Relaxed structures from a DFT study of EtSH adsorbed on hydroxylated wurtzite ZnO(0001), with 5.6 bridging OH per nm²

They can include metastable forms and reference structures, such as a clean host or a free molecule. Learned potentials proposed many of the starting structures, and made any amorphous part.

A slab (C2H18O54SZn48), relaxed in r2SCAN+rVV10 with the first 54 atoms held:
123
Lattice="11.174 0 0 -5.587 9.677 0 0 0 33" pbc="T T F"
H 0.863 1.576 5
H 6.45 1.576 5
H 0.863 4.802 5
H 6.45 4.801 5
H 0.863 8.027 5
H 6.45 8.027 5
O 0.86 1.577 5.964
O 6.447 1.577 5.964
O 3.672 3.197 5.997
O 9.259 3.197 5.997
O 0.86 4.803 5.964
O 6.447 4.803 5.964
O -1.915 6.423 5.997
O 3.672 6.423 5.997
O 0.86 8.028 5.964
O 6.447 8.029 5.964
O -1.915 9.648 5.997
O 3.672 9.649 5.997
Zn 4.475 1.585 6.592
Zn 10.062 1.585 6.592
Zn 1.898 3.19 6.626
Zn 7.486 3.19 6.626
Zn -1.112 4.81 6.592
Zn 4.475 4.81 6.592
Zn -3.688 6.416 6.626
Zn 1.899 6.416 6.626
Zn -1.112 8.036 6.592
Zn 4.475 8.036 6.592
Zn -3.688 9.642 6.626
Zn 1.898 9.642 6.626
O 4.606 1.587 8.586
O 10.193 1.587 8.586
O 1.752 3.179 8.559
O 7.339 3.179 8.559
O -0.981 4.812 8.586
O 4.606 4.812 8.586
O 1.752 6.405 8.559
O 7.339 6.405 8.559
O -0.981 8.038 8.586
O 4.606 8.038 8.586
O -3.836 9.63 8.559
O 1.752 9.63 8.559
Zn 3.638 3.2 9.166
Zn 9.225 3.2 9.166
Zn -1.949 6.425 9.166
Zn 3.638 6.425 9.166
Zn -1.949 9.651 9.166
Zn 3.638 9.651 9.166
Zn 0.864 1.565 9.272
Zn 6.451 1.565 9.272
Zn 0.864 4.791 9.272
Zn 6.451 4.79 9.272
Zn 0.864 8.016 9.272
Zn 6.451 8.016 9.272
O 3.589 3.171 11.14
O 9.19 3.181 11.113
O -2.015 6.398 11.116
O 3.576 6.417 11.139
O -2 9.633 11.128
O 3.586 9.639 11.123
O 0.895 1.578 11.232
O 6.466 1.597 11.234
O 0.904 4.804 11.23
O 6.456 4.825 11.223
O 0.888 8.028 11.232
O 6.461 8.036 11.234
Zn 4.551 1.559 11.711
Zn 10.153 1.568 11.683
Zn -1.018 4.801 11.665
Zn 4.544 4.798 11.687
Zn -1.038 8.009 11.662
Zn 4.549 8.03 11.706
Zn 7.389 3.227 11.898
Zn 1.785 9.653 11.923
Zn 1.783 3.19 11.973
Zn 1.775 6.416 11.973
Zn 7.366 6.428 11.958
Zn -3.8 9.641 11.963
O 10.122 1.544 13.605
O -1.033 4.76 13.577
O 4.506 4.768 13.618
O -1.056 7.934 13.577
O 4.487 8.029 13.637
O 4.563 1.49 13.658
O 7.353 0.025 13.936
O 7.429 3.289 13.891
O 1.807 3.192 13.984
O 1.761 6.444 14.008
O 7.372 6.438 13.957
O -3.769 9.636 13.961
Zn 3.725 3.129 14.325
Zn 9.327 3.165 14.316
Zn -1.888 6.343 14.333
Zn 3.695 6.391 14.323
Zn 6.368 1.706 14.408
Zn -1.857 9.544 14.357
Zn 3.687 9.656 14.37
Zn 0.686 8.087 14.468
Zn 0.687 1.565 14.569
Zn 0.655 4.807 14.595
Zn 6.256 4.834 14.561
Zn 6.251 8.039 14.565
O -0.313 3.136 15.71
O 5.353 3.122 15.656
O 5.272 6.376 15.698
O 5.311 9.62 15.702
O -0.485 6.227 15.813
O -0.478 9.216 15.861
H -0.771 8.476 16.409
H 3.241 8.128 16.497
H -0.489 3.035 16.649
H 5.309 3.014 16.611
H -0.731 5.791 16.634
H 5.15 6.324 16.649
H 5.211 9.63 16.658
H 6.352 0.505 16.753
H 1.576 7.775 17.009
S 7.514 1.123 17.187
C 2.572 8.056 17.359
H 2.938 7.245 17.996
C 2.54 9.36 18.136
H 3.54 9.644 18.472
H 1.918 9.264 19.027

A slab (C2H18O54SZn48), relaxed in r2SCAN+rVV10 with the first 54 atoms held:
123
Lattice="11.174 0 0 -5.587 9.677 0 0 0 33" pbc="T T F"
H 0.863 1.576 5
H 6.45 1.576 5
H 0.863 4.802 5
H 6.45 4.801 5
H 0.863 8.027 5
H 6.45 8.027 5
O 0.86 1.577 5.964
O 6.447 1.577 5.964
O 3.672 3.197 5.997
O 9.259 3.197 5.997
O 0.86 4.803 5.964
O 6.447 4.803 5.964
O -1.915 6.423 5.997
O 3.672 6.423 5.997
O 0.86 8.028 5.964
O 6.447 8.029 5.964
O -1.915 9.648 5.997
O 3.672 9.649 5.997
Zn 4.475 1.585 6.592
Zn 10.062 1.585 6.592
Zn 1.898 3.19 6.626
Zn 7.486 3.19 6.626
Zn -1.112 4.81 6.592
Zn 4.475 4.81 6.592
Zn -3.688 6.416 6.626
Zn 1.899 6.416 6.626
Zn -1.112 8.036 6.592
Zn 4.475 8.036 6.592
Zn -3.688 9.642 6.626
Zn 1.898 9.642 6.626
O 4.606 1.587 8.586
O 10.193 1.587 8.586
O 1.752 3.179 8.559
O 7.339 3.179 8.559
O -0.981 4.812 8.586
O 4.606 4.812 8.586
O 1.752 6.405 8.559
O 7.339 6.405 8.559
O -0.981 8.038 8.586
O 4.606 8.038 8.586
O -3.836 9.63 8.559
O 1.752 9.63 8.559
Zn 3.638 3.2 9.166
Zn 9.225 3.2 9.166
Zn -1.949 6.425 9.166
Zn 3.638 6.425 9.166
Zn -1.949 9.651 9.166
Zn 3.638 9.651 9.166
Zn 0.864 1.565 9.272
Zn 6.451 1.565 9.272
Zn 0.864 4.791 9.272
Zn 6.451 4.79 9.272
Zn 0.864 8.016 9.272
Zn 6.451 8.016 9.272
O 3.58 3.195 11.129
O 9.171 3.189 11.13
O -2.006 6.419 11.127
O 3.576 6.42 11.125
O -2.009 9.648 11.135
O 3.594 9.654 11.125
O 0.893 1.576 11.225
O 6.468 1.576 11.23
O 0.885 4.801 11.229
O 6.475 4.795 11.231
O 0.884 8.025 11.229
O 6.473 8.017 11.227
Zn 4.554 1.587 11.682
Zn 10.158 1.586 11.698
Zn -1.031 4.805 11.676
Zn 4.556 4.809 11.67
Zn -1.033 8.032 11.673
Zn 4.555 8.032 11.668
Zn 1.789 9.639 11.938
Zn 1.775 3.187 11.965
Zn 7.371 3.183 11.958
Zn 1.777 6.411 11.959
Zn 7.368 6.408 11.957
Zn -3.825 9.636 11.957
O 4.538 1.595 13.62
O 10.174 1.594 13.623
O -1.06 4.813 13.6
O 4.536 4.82 13.596
O -1.057 8.038 13.605
O 4.53 8.032 13.591
O 1.819 9.643 13.933
O 1.797 3.207 13.964
O 7.389 3.174 13.973
O 1.789 6.423 13.971
O 7.384 6.397 13.966
O -3.814 9.609 13.961
Zn -1.889 9.654 14.247
Zn 3.705 3.217 14.308
Zn 9.314 3.19 14.313
Zn -1.876 6.42 14.315
Zn 3.708 6.428 14.303
Zn 3.729 9.661 14.296
Zn 6.286 1.565 14.553
Zn 0.667 4.808 14.567
Zn 6.262 4.791 14.559
Zn 0.685 8.044 14.551
Zn 6.251 8.009 14.552
Zn 0.717 1.58 14.667
O -0.325 3.233 15.712
O 5.253 3.222 15.716
O -0.333 6.442 15.707
O 5.275 6.432 15.699
O 5.203 9.636 15.729
O -0.24 9.661 15.688
H -2.674 8.774 16.53
H 3.697 1.531 16.597
H 5.132 6.479 16.648
H -0.245 9.588 16.646
H -0.431 3.26 16.666
H 5.147 3.379 16.659
H -0.459 6.408 16.659
H 4.967 9.672 16.66
S 2.414 1.402 17.009
H -4.152 8.991 17.45
C -3.106 9.295 17.389
H -1.305 9.288 18.596
C -2.348 8.972 18.663
H -2.363 7.894 18.846
H -2.79 9.476 19.523

A slab (C2H18O54SZn48), relaxed in r2SCAN+rVV10 with the first 54 atoms held:
123
Lattice="11.174 0 0 -5.587 9.677 0 0 0 33" pbc="T T F"
H 0.863 1.576 5
H 6.45 1.576 5
H 0.863 4.802 5
H 6.45 4.801 5
H 0.863 8.027 5
H 6.45 8.027 5
O 0.86 1.577 5.964
O 6.447 1.577 5.964
O 3.672 3.197 5.997
O 9.259 3.197 5.997
O 0.86 4.803 5.964
O 6.447 4.803 5.964
O -1.915 6.423 5.997
O 3.672 6.423 5.997
O 0.86 8.028 5.964
O 6.447 8.029 5.964
O -1.915 9.648 5.997
O 3.672 9.649 5.997
Zn 4.475 1.585 6.592
Zn 10.062 1.585 6.592
Zn 1.898 3.19 6.626
Zn 7.486 3.19 6.626
Zn -1.112 4.81 6.592
Zn 4.475 4.81 6.592
Zn -3.688 6.416 6.626
Zn 1.899 6.416 6.626
Zn -1.112 8.036 6.592
Zn 4.475 8.036 6.592
Zn -3.688 9.642 6.626
Zn 1.898 9.642 6.626
O 4.606 1.587 8.586
O 10.193 1.587 8.586
O 1.752 3.179 8.559
O 7.339 3.179 8.559
O -0.981 4.812 8.586
O 4.606 4.812 8.586
O 1.752 6.405 8.559
O 7.339 6.405 8.559
O -0.981 8.038 8.586
O 4.606 8.038 8.586
O -3.836 9.63 8.559
O 1.752 9.63 8.559
Zn 3.638 3.2 9.166
Zn 9.225 3.2 9.166
Zn -1.949 6.425 9.166
Zn 3.638 6.425 9.166
Zn -1.949 9.651 9.166
Zn 3.638 9.651 9.166
Zn 0.864 1.565 9.272
Zn 6.451 1.565 9.272
Zn 0.864 4.791 9.272
Zn 6.451 4.79 9.272
Zn 0.864 8.016 9.272
Zn 6.451 8.016 9.272
O 9.173 0.026 11.143
O 3.614 3.228 11.149
O 9.21 3.174 11.129
O -1.983 6.384 11.121
O 3.64 6.435 11.132
O 6.407 1.532 11.19
O 0.913 4.819 11.222
O 6.465 4.79 11.207
O 0.84 8.012 11.218
O 6.485 8.027 11.23
O -2.007 9.607 11.15
O 0.878 1.586 11.267
Zn 4.518 1.569 11.704
Zn -1.004 4.794 11.703
Zn 4.562 8.081 11.66
Zn 10.152 1.6 11.828
Zn 7.357 3.139 11.809
Zn 4.586 4.829 11.776
Zn -1.056 7.986 11.774
Zn 1.804 3.212 11.939
Zn 1.822 6.447 11.896
Zn 7.391 6.385 11.911
Zn 1.748 9.626 11.9
Zn -3.808 9.641 11.956
O 4.406 1.554 13.633
O -0.924 4.71 13.625
O 4.571 8.207 13.585
O 7.315 2.984 13.734
O 4.661 4.9 13.733
O -1.147 7.878 13.711
O 10.15 1.645 13.817
O 7.37 6.35 13.88
O 1.927 6.522 13.871
O 1.681 9.599 13.866
O 1.854 3.289 13.957
O -3.84 9.626 14.015
Zn 9.147 0.035 14.294
Zn 3.788 3.262 14.339
Zn 9.159 3.252 14.328
Zn 3.821 6.547 14.319
Zn -1.893 9.56 14.341
Zn 0.851 4.944 14.409
Zn 6.347 7.93 14.366
Zn 6.199 1.506 14.512
Zn 6.52 4.621 14.549
Zn -1.887 6.199 14.526
Zn 0.838 1.647 14.582
Zn 0.658 7.999 14.578
O 5.387 3.184 15.677
O 8.395 4.61 15.687
O -0.05 6.31 15.698
O -0.326 9.603 15.694
O 5.102 7.146 15.869
H 4.317 8.544 16.34
O 3.797 9.396 16.309
H 3.198 1.666 16.537
H 5.42 6.527 16.532
H 9.994 0.437 16.617
H 5.296 3.113 16.631
H 8.57 4.454 16.62
S 0.196 2.122 16.741
H -0.025 6.192 16.651
H -0.414 9.617 16.65
C 2.879 2.027 17.519
H 2.882 3.119 17.492
H 1.491 0.41 17.848
C 1.5 1.503 17.865
H 3.624 1.694 18.252
H 1.213 1.817 18.871
